Relaxed crystal structures

SrLaN2 (C2/m), relaxed in r2SCAN:
{"group": "C2/m", "cell": {"a": 12.872, "b": 3.727, "c": 6.63, "beta": 92.63}, "sites": [["Sr", "4i", 0.1294, 0, 0.4124], ["La", "4i", 0.3595, 0, 0.113], ["N", "4i", 0.2401, 0, 0.7771], ["N", "4i", 0.4759, 0, 0.4081]]}

SrZnBi2 (I4/mmm), no spin, relaxed in r2SCAN:
{"group": "I4/mmm", "cell": {"a": 4.56, "c": 23.092}, "sites": [["Sr", "4e", 0, 0, 0.1178], ["Zn", "4d", 0, 0.5, 0.25], ["Bi", "4c", 0, 0.5, 0], ["Bi", "4e", 0, 0, 0.3247]]}

SrCdSb2 (Pnma), relaxed in r2SCAN:
{"group": "Pnma", "cell": {"a": 23.6, "b": 4.497, "c": 4.555}, "sites": [["Sr", "4c", 0.1109, 0.25, 0.721], ["Cd", "4c", 0.2501, 0.25, 0.2204], ["Sb", "4c", 0.0017, 0.25, 0.2108], ["Sb", "4c", 0.3303, 0.25, 0.7208]]}

SrSbAs2 (C2/m), relaxed in r2SCAN:
{"group": "C2/m", "cell": {"a": 9.794, "b": 7.971, "c": 6.182, "beta": 112.27}, "sites": [["Sr", "4i", 0.1543, 0.5, 0.322], ["Sb", "4i", 0.0099, 0, 0.2339], ["As", "8j", 0.8497, 0.2722, 0.1938]]}

SrBiAs2 (C2/m), relaxed in r2SCAN:
{"group": "C2/m", "cell": {"a": 9.806, "b": 8.063, "c": 6.282, "beta": 111.54}, "sites": [["Sr", "4i", 0.1481, 0.5, 0.3097], ["Bi", "4i", 0.0186, 0, 0.2443], ["As", "8j", 0.8442, 0.2759, 0.1924]]}

SrZnSb2 (Imm2), relaxed in r2SCAN:
{"group": "Imm2", "cell": {"a": 23.099, "b": 4.398, "c": 4.437}, "sites": [["Sr", "4c", 0.1148, 0, 0], ["Zn", "4c", 0.2501, 0, 0.4993], ["Sb", "4c", 0.3215, 0, -0.0003], ["Sb", "2a", 0, 0, 0.4934], ["Sb", "2b", 0, 0.5, 0.0562]]}

SrMgSb2 (Imm2), relaxed in r2SCAN:
{"group": "Imm2", "cell": {"a": 23.82, "b": 4.489, "c": 4.541}, "sites": [["Sr", "4c", 0.1093, 0, 0], ["Mg", "4c", 0.2503, 0, 0.5004], ["Sb", "4c", 0.3249, 0, 0.0003], ["Sb", "2a", 0, 0, 0.4918], ["Sb", "2b", 0, 0.5, 0.0674]]}

SrZnAs2 (Pnma), relaxed in r2SCAN:
{"group": "Pnma", "cell": {"a": 22.173, "b": 4.033, "c": 4.14}, "sites": [["Sr", "4c", 0.111, 0.25, 0.7076], ["Zn", "4c", 0.25, 0.25, 0.2069], ["As", "4c", 0.0024, 0.25, 0.1928], ["As", "4c", 0.3197, 0.25, 0.707]]}

SrZnAs2 (Imm2), relaxed in r2SCAN:
{"group": "Imm2", "cell": {"a": 22.164, "b": 4.036, "c": 4.131}, "sites": [["Sr", "4c", 0.1108, 0, 0], ["Zn", "4c", 0.2502, 0, 0.4995], ["As", "4c", 0.3198, 0, 0.0004], ["As", "2a", 0, 0, 0.4862], ["As", "2b", 0, 0.5, 0.099]]}
